Relaxed surfaces of VCr2C (Cmcm)

Miller indices refer to the conventional cell with roughly a = 2.9 Å, b = 8.4 Å, c = 6.6 Å. A slab's termination, or an adsorbate's site, needn't be the most stable one. Unless it was free, the lattice is the bulk crystal's, which may come from another functional.

A (010) slab (4 C, 8 Cr and 4 V atoms), relaxed in RPBE:
16
Lattice="2.9066 0 0 0 6.6394 0 0 0 22.0454" pbc="T T F"
V 0 4.98 7.418
Cr 1.453 0.463 8.038
Cr 1.453 2.857 8.038
C 0 1.66 8.945
C 1.453 4.98 8.976
Cr 0 3.666 9.731
Cr 0 6.293 9.731
V 1.453 1.66 10.595
V 1.453 4.98 11.451
Cr 0 0.346 12.315
Cr 0 2.973 12.315
C 1.453 1.66 13.069
C 0 4.98 13.101
Cr 1.453 3.782 14.007
Cr 1.453 6.177 14.007
V 0 1.66 14.627

A (010) slab with O added as an adsorbate (8 C, 16 Cr, 1 O and 8 V atoms), relaxed in RPBE with the first 16 atoms held:
33
Lattice="5.8132 0 0 0 6.6394 0 0 0 22.0454" pbc="T T F"
V 0 4.98 6.168
V 2.907 4.98 6.168
Cr 1.453 0.463 6.788
Cr 4.36 0.463 6.788
Cr 1.453 2.857 6.788
Cr 4.36 2.857 6.788
C 0 1.66 7.695
C 2.907 1.66 7.695
C 1.453 4.98 7.726
C 4.36 4.98 7.726
Cr 0 3.666 8.481
Cr 2.907 3.666 8.481
Cr 0 6.293 8.481
Cr 2.907 6.293 8.481
V 1.453 1.66 9.345
V 4.36 1.66 9.345
V 1.453 4.987 10.205
V 4.36 4.984 10.183
Cr 0.022 0.339 11.087
Cr 2.885 0.339 11.087
Cr 2.924 2.969 11.069
Cr 5.796 2.969 11.069
C 1.453 1.7 11.718
C 4.36 1.653 11.824
C 2.914 4.977 11.847
C 5.806 4.977 11.848
Cr 1.453 3.771 12.733
Cr 4.36 6.207 12.716
Cr 4.36 3.79 12.754
Cr 1.453 6.022 12.886
V 0.059 1.611 13.4
V 2.848 1.611 13.4
O 1.453 0.709 14.341

A (010) slab with O added as an adsorbate (8 C, 16 Cr, 1 O and 8 V atoms), relaxed in RPBE with the first 16 atoms held:
33
Lattice="5.8132 0 0 0 6.6394 0 0 0 22.0454" pbc="T T F"
V 0 4.98 6.168
V 2.907 4.98 6.168
Cr 1.453 0.463 6.788
Cr 4.36 0.463 6.788
Cr 1.453 2.857 6.788
Cr 4.36 2.857 6.788
C 0 1.66 7.695
C 2.907 1.66 7.695
C 1.453 4.98 7.726
C 4.36 4.98 7.726
Cr 0 3.666 8.481
Cr 2.907 3.666 8.481
Cr 0 6.293 8.481
Cr 2.907 6.293 8.481
V 1.453 1.66 9.345
V 4.36 1.66 9.345
V 1.453 4.98 10.214
V 4.36 4.98 10.186
Cr 0 0.348 11.074
Cr 2.907 0.348 11.074
Cr 0 2.972 11.074
Cr 2.907 2.972 11.074
C 1.453 1.66 11.754
C 4.36 1.66 11.798
C 2.924 4.98 11.851
C 5.796 4.98 11.851
Cr 4.36 3.742 12.729
Cr 4.36 6.218 12.729
Cr 1.453 3.844 12.767
Cr 1.453 6.115 12.767
V 0.061 1.66 13.428
V 2.846 1.66 13.428
O 1.453 1.66 14.629

A (010) slab with CO added as an adsorbate (9 C, 16 Cr, 1 O and 8 V atoms), relaxed in RPBE with the first 16 atoms held:
34
Lattice="5.8132 0 0 0 6.6394 0 0 0 22.0454" pbc="T T F"
V 0 4.98 6.168
V 2.907 4.98 6.168
Cr 1.453 0.463 6.788
Cr 4.36 0.463 6.788
Cr 1.453 2.857 6.788
Cr 4.36 2.857 6.788
C 0 1.66 7.695
C 2.907 1.66 7.695
C 1.453 4.98 7.726
C 4.36 4.98 7.726
Cr 0 3.666 8.481
Cr 2.907 3.666 8.481
Cr 0 6.293 8.481
Cr 2.907 6.293 8.481
V 1.453 1.66 9.345
V 4.36 1.66 9.345
V 1.453 4.989 10.224
V 4.36 4.98 10.173
Cr 0.011 0.34 11.091
Cr 2.896 0.34 11.091
Cr 2.919 2.976 11.062
Cr 5.801 2.976 11.062
C 1.453 1.695 11.722
C 4.36 1.67 11.76
C 2.914 4.964 11.836
C 5.805 4.965 11.836
Cr 4.36 6.191 12.727
Cr 1.453 3.768 12.777
Cr 4.36 3.809 12.754
Cr 1.453 6.048 12.895
V 2.917 1.643 13.368
V 5.803 1.643 13.368
C 1.453 0.461 14.401
O 1.453 1.596 15.019

A (010) slab with CO added as an adsorbate (9 C, 16 Cr, 1 O and 8 V atoms), relaxed in RPBE with the first 16 atoms held:
34
Lattice="5.8132 0 0 0 6.6394 0 0 0 22.0454" pbc="T T F"
V 0 4.98 6.168
V 2.907 4.98 6.168
Cr 1.453 0.463 6.788
Cr 4.36 0.463 6.788
Cr 1.453 2.857 6.788
Cr 4.36 2.857 6.788
C 0 1.66 7.695
C 2.907 1.66 7.695
C 1.453 4.98 7.726
C 4.36 4.98 7.726
Cr 0 3.666 8.481
Cr 2.907 3.666 8.481
Cr 0 6.293 8.481
Cr 2.907 6.293 8.481
V 1.453 1.66 9.345
V 4.36 1.66 9.345
V 1.455 4.978 10.18
V 4.359 4.976 10.205
Cr 2.902 0.342 11.079
Cr 5.81 0.35 11.082
Cr 2.904 2.973 11.085
Cr 5.809 2.962 11.085
C 1.461 1.658 11.83
C 4.34 1.653 11.786
C 0.012 4.977 11.839
C 2.905 4.978 11.854
Cr 1.456 3.762 12.735
Cr 1.455 6.198 12.733
Cr 4.389 3.822 12.773
Cr 4.386 6.141 12.765
V 5.749 1.665 13.42
V 2.909 1.66 13.476
C 4.46 1.742 14.843
O 3.378 1.75 15.47

A (041) slab (8 C, 16 Cr and 8 V atoms), relaxed in RPBE:
32
Lattice="2.9066 0 0 1.4533 13.9372 0 0 0 21.9933" pbc="T T F"
Cr 1.453 11.843 7.289
C 2.907 0.569 7.935
Cr 1.453 1.852 7.9
Cr 1.453 9.737 8.025
V 2.907 7.525 8.077
V 2.907 4.042 8.151
C 2.907 11.162 8.549
Cr 2.907 13.301 8.563
Cr 1.453 5.76 9.211
C 1.453 8.002 9.585
Cr 2.907 9.484 9.882
V 2.907 1.14 10.026
Cr 1.453 3.295 10.042
V 1.453 11.681 10.09
C 2.907 4.774 10.366
Cr 2.907 6.977 10.698
Cr 2.907 13.388 11.295
C 1.453 1.654 11.628
V 1.453 8.684 11.903
Cr 2.907 3.133 11.951
V 1.453 5.289 11.968
Cr 2.907 10.881 12.111
C 1.453 12.363 12.408
Cr 2.907 0.668 12.782
Cr 2.907 7.064 13.43
C 2.907 9.204 13.445
V 1.453 2.386 13.843
V 2.907 12.84 13.916
Cr 1.453 10.628 13.969
Cr 2.907 4.576 14.093
C 1.453 5.859 14.059
Cr 1.453 8.522 14.704

A (041) slab with O added as an adsorbate (16 C, 32 Cr, 1 O and 16 V atoms), relaxed in RPBE with the first 34 atoms held:
65
Lattice="5.8132 0 0 1.4533 13.9372 0 0 0 21.9933" pbc="T T F"
Cr 1.453 11.843 6.039
Cr 4.36 11.843 6.039
C 2.907 0.569 6.685
C 5.813 0.569 6.685
Cr 1.453 1.852 6.65
Cr 4.36 1.852 6.65
V 2.907 7.525 6.827
V 5.813 7.525 6.827
Cr 1.453 9.737 6.775
Cr 4.36 9.737 6.775
V 2.907 4.042 6.901
V 5.813 4.042 6.901
C 2.907 11.162 7.299
C 5.813 11.162 7.299
Cr 2.907 13.301 7.313
Cr 5.813 13.301 7.313
Cr 1.453 5.76 7.961
Cr 4.36 5.76 7.961
C 1.453 8.002 8.335
C 4.36 8.002 8.335
Cr 2.907 9.484 8.632
Cr 5.813 9.484 8.632
V 2.907 1.14 8.776
V 5.813 1.14 8.776
Cr 1.453 3.295 8.792
Cr 4.36 3.295 8.792
V 1.453 11.681 8.84
V 4.36 11.681 8.84
C 2.907 4.774 9.116
C 5.813 4.774 9.116
Cr 2.907 6.977 9.448
Cr 5.813 6.977 9.448
Cr 2.907 13.388 10.045
Cr 5.813 13.388 10.045
C 1.448 1.67 10.396
C 4.365 1.67 10.396
Cr 2.907 3.147 10.732
Cr 5.813 3.141 10.748
V 1.459 5.305 10.695
V 4.354 5.305 10.695
V 1.454 8.684 10.654
V 4.359 8.682 10.653
Cr 2.907 10.879 10.859
Cr 5.812 10.88 10.859
C 1.453 12.354 11.152
C 4.36 12.357 11.153
Cr 2.907 0.644 11.514
Cr 5.814 0.642 11.53
Cr 2.906 7.064 12.17
Cr 5.814 7.06 12.172
C 2.906 9.2 12.191
C 5.813 9.201 12.196
V 1.513 2.289 12.704
V 4.299 2.287 12.706
Cr 5.812 4.548 12.745
Cr 1.454 10.629 12.719
Cr 4.36 10.624 12.721
V 2.908 12.823 12.667
V 5.812 12.823 12.666
C 1.455 5.844 12.774
C 4.358 5.845 12.775
Cr 2.907 4.583 12.881
Cr 1.455 8.528 13.455
Cr 4.358 8.524 13.455
O 2.907 2.908 13.855

A (041) slab with O added as an adsorbate (16 C, 32 Cr, 1 O and 16 V atoms), relaxed in RPBE with the first 34 atoms held:
65
Lattice="5.8132 0 0 1.4533 13.9372 0 0 0 21.9933" pbc="T T F"
Cr 1.453 11.843 6.039
Cr 4.36 11.843 6.039
C 2.907 0.569 6.685
C 5.813 0.569 6.685
Cr 1.453 1.852 6.65
Cr 4.36 1.852 6.65
V 2.907 7.525 6.827
V 5.813 7.525 6.827
Cr 1.453 9.737 6.775
Cr 4.36 9.737 6.775
V 2.907 4.042 6.901
V 5.813 4.042 6.901
C 2.907 11.162 7.299
C 5.813 11.162 7.299
Cr 2.907 13.301 7.313
Cr 5.813 13.301 7.313
Cr 1.453 5.76 7.961
Cr 4.36 5.76 7.961
C 1.453 8.002 8.335
C 4.36 8.002 8.335
Cr 2.907 9.484 8.632
Cr 5.813 9.484 8.632
V 2.907 1.14 8.776
V 5.813 1.14 8.776
Cr 1.453 3.295 8.792
Cr 4.36 3.295 8.792
V 1.453 11.681 8.84
V 4.36 11.681 8.84
C 2.907 4.774 9.116
C 5.813 4.774 9.116
Cr 2.907 6.977 9.448
Cr 5.813 6.977 9.448
Cr 2.907 13.388 10.045
Cr 5.813 13.388 10.045
C 1.459 1.657 10.369
C 4.354 1.659 10.369
V 1.453 8.7 10.644
V 4.36 8.703 10.639
Cr 2.905 3.134 10.702
Cr 5.815 3.134 10.694
V 1.453 5.282 10.716
V 4.36 5.274 10.715
Cr 2.885 10.89 10.895
Cr 5.835 10.89 10.895
C 1.453 12.388 11.086
C 4.36 12.385 11.182
Cr 2.908 0.683 11.539
Cr 5.813 0.687 11.504
Cr 2.918 7.052 12.154
Cr 5.802 7.053 12.154
C 2.9 9.188 12.198
C 5.819 9.188 12.198
V 1.452 2.402 12.582
V 4.361 2.408 12.579
Cr 4.36 10.624 12.68
V 2.842 12.808 12.708
V 5.877 12.808 12.708
Cr 2.902 4.575 12.846
Cr 5.818 4.579 12.845
C 1.454 5.875 12.803
C 4.36 5.855 12.798
Cr 1.453 10.513 12.899
Cr 1.453 8.416 13.447
Cr 4.36 8.529 13.441
O 1.454 12.196 13.886

A (041) slab with CO added as an adsorbate (17 C, 32 Cr, 1 O and 16 V atoms), relaxed in RPBE with the first 34 atoms held:
66
Lattice="5.8132 0 0 1.4533 13.9372 0 0 0 21.9933" pbc="T T F"
Cr 1.453 11.843 6.039
Cr 4.36 11.843 6.039
C 2.907 0.569 6.685
C 5.813 0.569 6.685
Cr 1.453 1.852 6.65
Cr 4.36 1.852 6.65
V 2.907 7.525 6.827
V 5.813 7.525 6.827
Cr 1.453 9.737 6.775
Cr 4.36 9.737 6.775
V 2.907 4.042 6.901
V 5.813 4.042 6.901
C 2.907 11.162 7.299
C 5.813 11.162 7.299
Cr 2.907 13.301 7.313
Cr 5.813 13.301 7.313
Cr 1.453 5.76 7.961
Cr 4.36 5.76 7.961
C 1.453 8.002 8.335
C 4.36 8.002 8.335
Cr 2.907 9.484 8.632
Cr 5.813 9.484 8.632
V 2.907 1.14 8.776
V 5.813 1.14 8.776
Cr 1.453 3.295 8.792
Cr 4.36 3.295 8.792
V 1.453 11.681 8.84
V 4.36 11.681 8.84
C 2.907 4.774 9.116
C 5.813 4.774 9.116
Cr 2.907 6.977 9.448
Cr 5.813 6.977 9.448
Cr 2.907 13.388 10.045
Cr 5.813 13.388 10.045
C 1.446 1.72 10.342
C 4.364 1.717 10.354
V 1.453 5.33 10.663
V 4.36 5.326 10.668
V 1.457 8.695 10.668
V 4.364 8.694 10.671
Cr 2.9 3.158 10.795
Cr 5.817 3.178 10.809
Cr 2.906 10.935 10.91
Cr 5.825 10.935 10.91
C 4.362 12.39 11.215
C 1.468 12.435 11.264
Cr 2.898 0.67 11.413
Cr 5.808 0.691 11.476
Cr 2.911 7.025 12.195
Cr 5.816 7.024 12.196
C 2.907 9.194 12.209
C 5.821 9.195 12.209
Cr 2.91 4.464 12.728
Cr 5.821 4.461 12.738
Cr 4.366 10.635 12.723
Cr 1.46 10.655 12.725
V 4.32 2.078 12.752
C 1.457 5.779 12.755
C 4.364 5.781 12.764
V 2.977 12.999 12.795
V 5.758 12.957 12.754
V 1.463 1.98 12.867
C 3.049 0.528 13.501
Cr 1.456 8.541 13.464
Cr 4.364 8.53 13.461
O 1.858 0.562 14.234

A (041) slab (16 C, 32 Cr and 16 V atoms), relaxed in RPBE with the first 34 atoms held:
64
Lattice="5.8132 0 0 1.4533 13.9372 0 0 0 21.9933" pbc="T T F"
Cr 1.453 11.843 6.039
Cr 4.36 11.843 6.039
C 2.907 0.569 6.685
C 5.813 0.569 6.685
Cr 1.453 1.852 6.65
Cr 4.36 1.852 6.65
V 2.907 7.525 6.827
V 5.813 7.525 6.827
Cr 1.453 9.737 6.775
Cr 4.36 9.737 6.775
V 2.907 4.042 6.901
V 5.813 4.042 6.901
C 2.907 11.162 7.299
C 5.813 11.162 7.299
Cr 2.907 13.301 7.313
Cr 5.813 13.301 7.313
Cr 1.453 5.76 7.961
Cr 4.36 5.76 7.961
C 1.453 8.002 8.335
C 4.36 8.002 8.335
Cr 2.907 9.484 8.632
Cr 5.813 9.484 8.632
V 2.907 1.14 8.776
V 5.813 1.14 8.776
Cr 1.453 3.295 8.792
Cr 4.36 3.295 8.792
V 1.453 11.681 8.84
V 4.36 11.681 8.84
C 2.907 4.774 9.116
C 5.813 4.774 9.116
Cr 2.907 6.977 9.448
Cr 5.813 6.977 9.448
Cr 2.907 13.388 10.045
Cr 5.813 13.388 10.045
C 1.453 1.655 10.38
C 4.36 1.654 10.373
Cr 2.905 3.132 10.703
Cr 5.816 3.132 10.703
V 1.453 5.293 10.716
V 4.36 5.285 10.718
V 1.453 8.681 10.653
V 4.36 8.684 10.654
Cr 2.907 10.88 10.862
Cr 5.813 10.879 10.861
C 1.452 12.361 11.157
C 4.361 12.362 11.157
Cr 2.907 0.667 11.532
Cr 5.813 0.667 11.533
Cr 2.91 7.064 12.181
Cr 5.809 7.064 12.181
C 2.907 9.202 12.195
C 5.813 9.203 12.195
V 1.453 2.361 12.608
V 4.36 2.403 12.58
Cr 1.454 10.624 12.719
Cr 4.36 10.629 12.719
V 2.907 12.84 12.664
V 5.814 12.841 12.667
Cr 2.9 4.577 12.843
Cr 5.819 4.577 12.844
C 1.453 5.863 12.811
C 4.36 5.852 12.811
Cr 1.454 8.515 13.452
Cr 4.36 8.53 13.458

A (021) slab (6 C, 12 Cr and 6 V atoms), relaxed in RPBE:
24
Lattice="2.9066 0 0 1.4533 7.874 0 0 0 24.31" pbc="T T F"
V 2.907 0.144 7.482
Cr 2.907 5.857 7.714
Cr 1.453 2.056 8.033
C 1.453 4.605 8.088
Cr 2.907 3.674 9.051
C 2.907 1.481 9.391
Cr 2.907 7.83 9.467
V 1.453 5.743 9.935
V 1.453 2.389 10.805
Cr 2.907 0.25 11.321
C 2.907 6.628 11.37
Cr 2.907 4.386 11.621
Cr 1.453 5.944 12.689
C 1.453 3.703 12.94
Cr 2.907 2.207 12.989
V 1.453 0.068 13.505
V 2.907 4.588 14.375
Cr 1.453 2.5 14.843
C 2.907 0.976 14.919
Cr 1.453 6.657 15.259
C 2.907 5.725 16.222
Cr 1.453 0.401 16.277
Cr 1.453 4.474 16.596
V 2.907 2.313 16.828

A (021) slab with O added as an adsorbate (12 C, 24 Cr, 1 O and 12 V atoms), relaxed in RPBE with the first 32 atoms held:
49
Lattice="5.8132 0 0 1.4533 7.874 0 0 0 24.31" pbc="T T F"
V 2.907 0.144 6.232
V 5.813 0.144 6.232
Cr 2.907 5.857 6.464
Cr 5.813 5.857 6.464
Cr 1.453 2.056 6.783
Cr 4.36 2.056 6.783
C 1.453 4.605 6.838
C 4.36 4.605 6.838
Cr 2.907 3.674 7.801
Cr 5.813 3.674 7.801
C 2.907 1.481 8.141
C 5.813 1.481 8.141
Cr 2.907 7.83 8.217
Cr 5.813 7.83 8.217
V 1.453 5.743 8.685
V 4.36 5.743 8.685
V 1.453 2.389 9.555
V 4.36 2.389 9.555
Cr 2.907 0.25 10.071
Cr 5.813 0.25 10.071
C 2.907 6.628 10.12
C 5.813 6.628 10.12
Cr 2.907 4.386 10.371
Cr 5.813 4.386 10.371
Cr 1.453 5.944 11.439
Cr 4.36 5.944 11.439
Cr 2.907 2.207 11.739
Cr 5.813 2.207 11.739
C 1.453 3.703 11.69
C 4.36 3.703 11.69
V 1.453 0.068 12.255
V 4.36 0.068 12.255
V 2.902 4.582 13.105
V 5.818 4.579 13.106
Cr 1.454 2.508 13.624
Cr 4.359 2.492 13.641
C 2.914 0.983 13.672
C 5.806 0.978 13.671
Cr 1.449 6.634 13.99
Cr 4.363 6.633 13.987
C 2.905 5.691 14.944
C 5.814 5.688 14.947
Cr 1.454 0.338 14.985
Cr 4.36 0.355 15.02
Cr 4.356 4.412 15.256
Cr 1.457 4.473 15.371
V 2.851 2.242 15.735
V 5.868 2.239 15.727
O 1.449 3.057 16.734

A (021) slab with O added as an adsorbate (12 C, 24 Cr, 1 O and 12 V atoms), relaxed in RPBE with the first 32 atoms held:
49
Lattice="5.8132 0 0 1.4533 7.874 0 0 0 24.31" pbc="T T F"
V 2.907 0.144 6.232
V 5.813 0.144 6.232
Cr 2.907 5.857 6.464
Cr 5.813 5.857 6.464
Cr 1.453 2.056 6.783
Cr 4.36 2.056 6.783
C 1.453 4.605 6.838
C 4.36 4.605 6.838
Cr 2.907 3.674 7.801
Cr 5.813 3.674 7.801
C 2.907 1.481 8.141
C 5.813 1.481 8.141
Cr 2.907 7.83 8.217
Cr 5.813 7.83 8.217
V 1.453 5.743 8.685
V 4.36 5.743 8.685
V 1.453 2.389 9.555
V 4.36 2.389 9.555
Cr 2.907 0.25 10.071
Cr 5.813 0.25 10.071
C 2.907 6.628 10.12
C 5.813 6.628 10.12
Cr 2.907 4.386 10.371
Cr 5.813 4.386 10.371
Cr 1.453 5.944 11.439
Cr 4.36 5.944 11.439
Cr 2.907 2.207 11.739
Cr 5.813 2.207 11.739
C 1.453 3.703 11.69
C 4.36 3.703 11.69
V 1.453 0.068 12.255
V 4.36 0.068 12.255
V 2.907 4.592 13.104
V 5.812 4.595 13.103
Cr 1.454 2.501 13.637
Cr 4.361 2.536 13.615
C 2.905 0.984 13.67
C 5.815 0.987 13.668
Cr 1.455 6.649 14.008
Cr 4.357 6.647 14.008
Cr 1.452 0.34 14.997
Cr 4.362 0.404 14.98
C 2.911 5.696 14.963
C 5.807 5.715 14.968
Cr 1.447 4.463 15.298
Cr 4.365 4.451 15.339
V 2.889 2.252 15.723
V 5.833 2.258 15.724
O 1.454 1.435 16.658

A (021) slab with CO added as an adsorbate (13 C, 24 Cr, 1 O and 12 V atoms), relaxed in RPBE with the first 32 atoms held:
50
Lattice="5.8132 0 0 1.4533 7.874 0 0 0 24.31" pbc="T T F"
V 2.907 0.144 6.232
V 5.813 0.144 6.232
Cr 2.907 5.857 6.464
Cr 5.813 5.857 6.464
Cr 1.453 2.056 6.783
Cr 4.36 2.056 6.783
C 1.453 4.605 6.838
C 4.36 4.605 6.838
Cr 2.907 3.674 7.801
Cr 5.813 3.674 7.801
C 2.907 1.481 8.141
C 5.813 1.481 8.141
Cr 2.907 7.83 8.217
Cr 5.813 7.83 8.217
V 1.453 5.743 8.685
V 4.36 5.743 8.685
V 1.453 2.389 9.555
V 4.36 2.389 9.555
Cr 2.907 0.25 10.071
Cr 5.813 0.25 10.071
C 2.907 6.628 10.12
C 5.813 6.628 10.12
Cr 2.907 4.386 10.371
Cr 5.813 4.386 10.371
Cr 1.453 5.944 11.439
Cr 4.36 5.944 11.439
Cr 2.907 2.207 11.739
Cr 5.813 2.207 11.739
C 1.453 3.703 11.69
C 4.36 3.703 11.69
V 1.453 0.068 12.255
V 4.36 0.068 12.255
V 2.91 4.569 13.13
V 5.816 4.592 13.111
Cr 1.426 2.507 13.615
Cr 4.367 2.5 13.631
C 2.9 0.976 13.656
C 5.804 0.969 13.696
Cr 1.479 6.626 13.986
Cr 4.357 6.633 13.968
C 5.836 5.744 14.934
Cr 4.342 0.329 15.008
Cr 1.459 0.361 15.014
C 2.925 5.737 14.967
Cr 4.389 4.506 15.316
Cr 1.458 4.483 15.443
V 2.887 2.332 15.527
V 5.809 2.099 15.788
C 1.074 3.5 16.936
O 0.527 2.701 17.729

A (021) slab with CO added as an adsorbate (13 C, 24 Cr, 1 O and 12 V atoms), relaxed in RPBE with the first 32 atoms held:
50
Lattice="5.8132 0 0 1.4533 7.874 0 0 0 24.31" pbc="T T F"
V 2.907 0.144 6.232
V 5.813 0.144 6.232
Cr 2.907 5.857 6.464
Cr 5.813 5.857 6.464
Cr 1.453 2.056 6.783
Cr 4.36 2.056 6.783
C 1.453 4.605 6.838
C 4.36 4.605 6.838
Cr 2.907 3.674 7.801
Cr 5.813 3.674 7.801
C 2.907 1.481 8.141
C 5.813 1.481 8.141
Cr 2.907 7.83 8.217
Cr 5.813 7.83 8.217
V 1.453 5.743 8.685
V 4.36 5.743 8.685
V 1.453 2.389 9.555
V 4.36 2.389 9.555
Cr 2.907 0.25 10.071
Cr 5.813 0.25 10.071
C 2.907 6.628 10.12
C 5.813 6.628 10.12
Cr 2.907 4.386 10.371
Cr 5.813 4.386 10.371
Cr 1.453 5.944 11.439
Cr 4.36 5.944 11.439
Cr 2.907 2.207 11.739
Cr 5.813 2.207 11.739
C 1.453 3.703 11.69
C 4.36 3.703 11.69
V 1.453 0.068 12.255
V 4.36 0.068 12.255
V 2.909 4.563 13.135
V 5.821 4.588 13.143
Cr 1.456 2.505 13.604
Cr 4.372 2.495 13.6
C 2.916 0.979 13.677
C 5.817 0.966 13.671
Cr 1.454 6.627 13.976
Cr 4.345 6.647 13.975
Cr 1.457 0.346 15.012
Cr 4.37 0.358 15.011
C 2.883 5.714 14.956
C 5.797 5.792 14.959
Cr 4.366 4.503 15.304
Cr 1.416 4.518 15.441
V 2.871 2.241 15.645
V 5.835 2.295 15.63
C 1.674 3.039 16.889
O 6.398 3.661 17.226

A (021) slab with CO added as an adsorbate (13 C, 24 Cr, 1 O and 12 V atoms), relaxed in RPBE with the first 32 atoms held:
50
Lattice="5.8132 0 0 1.4533 7.874 0 0 0 24.31" pbc="T T F"
V 2.907 0.144 6.232
V 5.813 0.144 6.232
Cr 2.907 5.857 6.464
Cr 5.813 5.857 6.464
Cr 1.453 2.056 6.783
Cr 4.36 2.056 6.783
C 1.453 4.605 6.838
C 4.36 4.605 6.838
Cr 2.907 3.674 7.801
Cr 5.813 3.674 7.801
C 2.907 1.481 8.141
C 5.813 1.481 8.141
Cr 2.907 7.83 8.217
Cr 5.813 7.83 8.217
V 1.453 5.743 8.685
V 4.36 5.743 8.685
V 1.453 2.389 9.555
V 4.36 2.389 9.555
Cr 2.907 0.25 10.071
Cr 5.813 0.25 10.071
C 2.907 6.628 10.12
C 5.813 6.628 10.12
Cr 2.907 4.386 10.371
Cr 5.813 4.386 10.371
Cr 1.453 5.944 11.439
Cr 4.36 5.944 11.439
Cr 2.907 2.207 11.739
Cr 5.813 2.207 11.739
C 1.453 3.703 11.69
C 4.36 3.703 11.69
V 1.453 0.068 12.255
V 4.36 0.068 12.255
V 2.922 4.552 13.144
V 5.815 4.581 13.131
Cr 1.438 2.505 13.611
Cr 4.361 2.495 13.622
C 2.898 0.966 13.665
C 5.813 0.955 13.686
Cr 1.493 6.631 13.956
Cr 4.335 6.636 13.955
C 5.819 5.82 14.892
Cr 4.33 0.32 15
Cr 1.449 0.37 15.041
C 2.925 5.721 14.969
Cr 1.393 4.52 15.425
Cr 4.412 4.53 15.436
V 2.874 2.287 15.53
V 5.747 2.197 15.615
C 6.174 3.904 16.802
O 5.075 3.455 17.288

A (010) slab with H added as an adsorbate (8 C, 16 Cr, 1 H and 8 V atoms), relaxed in r2SCAN with the first 16 atoms held:
33
Lattice="5.766 0 0 0 6.5686 0 0 0 21.9731" pbc="T T F"
V 0 4.926 6.17
V 2.883 4.926 6.17
Cr 1.441 0.444 6.797
Cr 4.324 0.444 6.797
Cr 1.441 2.84 6.797
Cr 4.324 2.84 6.797
C 0 1.642 7.68
C 2.883 1.642 7.68
C 1.441 4.926 7.716
C 4.324 4.926 7.716
Cr 0 3.623 8.46
Cr 2.883 3.623 8.46
Cr 0 6.229 8.46
Cr 2.883 6.229 8.46
V 1.441 1.642 9.33
V 4.324 1.642 9.33
V 4.324 4.926 10.126
V 1.441 4.916 10.153
Cr 2.886 0.331 11.016
Cr 5.763 0.331 11.016
Cr 0.006 2.949 11.01
Cr 2.877 2.949 11.01
C 1.441 1.634 11.703
C 4.324 1.644 11.727
C 0.001 4.919 11.786
C 2.882 4.919 11.786
Cr 4.324 3.732 12.659
Cr 1.441 3.783 12.741
Cr 1.441 6.103 12.694
Cr 4.324 6.125 12.661
V 2.886 1.661 13.279
V 5.763 1.661 13.279
H 1.441 2.627 14.131

A (010) slab with H added as an adsorbate (8 C, 16 Cr, 1 H and 8 V atoms), relaxed in r2SCAN with the first 16 atoms held:
33
Lattice="5.766 0 0 0 6.5686 0 0 0 21.9731" pbc="T T F"
V 0 4.926 6.17
V 2.883 4.926 6.17
Cr 1.441 0.444 6.797
Cr 4.324 0.444 6.797
Cr 1.441 2.84 6.797
Cr 4.324 2.84 6.797
C 0 1.642 7.68
C 2.883 1.642 7.68
C 1.441 4.926 7.716
C 4.324 4.926 7.716
Cr 0 3.623 8.46
Cr 2.883 3.623 8.46
Cr 0 6.229 8.46
Cr 2.883 6.229 8.46
V 1.441 1.642 9.33
V 4.324 1.642 9.33
V 1.439 4.937 10.14
V 4.327 4.937 10.14
Cr 0 0.34 11.029
Cr 2.883 0.34 11
Cr 0 2.964 11.011
Cr 2.883 2.951 11.008
C 1.438 1.645 11.72
C 4.328 1.645 11.72
C 0 4.943 11.796
C 2.883 4.92 11.773
Cr 1.437 3.727 12.681
Cr 4.329 3.727 12.681
Cr 1.466 6.085 12.706
Cr 4.3 6.085 12.706
V 0 1.643 13.279
V 2.883 1.666 13.264
H 2.883 6.512 13.903

A (010) slab with OH added as an adsorbate (8 C, 16 Cr, 1 H, 1 O and 8 V atoms), relaxed in r2SCAN with the first 16 atoms held:
34
Lattice="5.766 0 0 0 6.5686 0 0 0 21.9731" pbc="T T F"
V 0 4.926 6.17
V 2.883 4.926 6.17
Cr 1.441 0.444 6.797
Cr 4.324 0.444 6.797
Cr 1.441 2.84 6.797
Cr 4.324 2.84 6.797
C 0 1.642 7.68
C 2.883 1.642 7.68
C 1.441 4.926 7.716
C 4.324 4.926 7.716
Cr 0 3.623 8.46
Cr 2.883 3.623 8.46
Cr 0 6.229 8.46
Cr 2.883 6.229 8.46
V 1.441 1.642 9.33
V 4.324 1.642 9.33
V 1.441 4.916 10.142
V 4.324 4.924 10.127
Cr 2.888 0.343 11.02
Cr 5.761 0.343 11.02
Cr 0.016 2.953 11.018
Cr 2.867 2.953 11.018
C 1.441 1.63 11.705
C 4.324 1.651 11.718
C 2.888 4.921 11.777
C 5.761 4.921 11.777
Cr 4.324 3.714 12.651
Cr 1.441 6.106 12.664
Cr 4.324 6.112 12.678
Cr 1.441 3.856 12.776
V 2.888 1.677 13.3
V 5.761 1.677 13.3
O 1.441 2.612 14.392
H 1.441 2.971 15.283

A (010) slab with OH added as an adsorbate (8 C, 16 Cr, 1 H, 1 O and 8 V atoms), relaxed in r2SCAN with the first 16 atoms held:
34
Lattice="5.766 0 0 0 6.5686 0 0 0 21.9731" pbc="T T F"
V 0 4.926 6.17
V 2.883 4.926 6.17
Cr 1.441 0.444 6.797
Cr 4.324 0.444 6.797
Cr 1.441 2.84 6.797
Cr 4.324 2.84 6.797
C 0 1.642 7.68
C 2.883 1.642 7.68
C 1.441 4.926 7.716
C 4.324 4.926 7.716
Cr 0 3.623 8.46
Cr 2.883 3.623 8.46
Cr 0 6.229 8.46
Cr 2.883 6.229 8.46
V 1.441 1.642 9.33
V 4.324 1.642 9.33
V 4.324 4.926 10.137
V 1.441 4.926 10.155
Cr 0.006 0.337 11.015
Cr 2.877 0.337 11.015
Cr 0.006 2.947 11.015
Cr 2.877 2.947 11.015
C 1.441 1.642 11.712
C 4.324 1.642 11.684
C 2.895 4.926 11.793
C 5.754 4.926 11.793
Cr 4.324 3.684 12.667
Cr 1.442 3.781 12.692
Cr 1.442 6.072 12.692
Cr 4.324 6.169 12.667
V 2.895 1.642 13.307
V 5.754 1.642 13.307
O 1.441 1.642 14.639
H 1.441 1.642 15.6
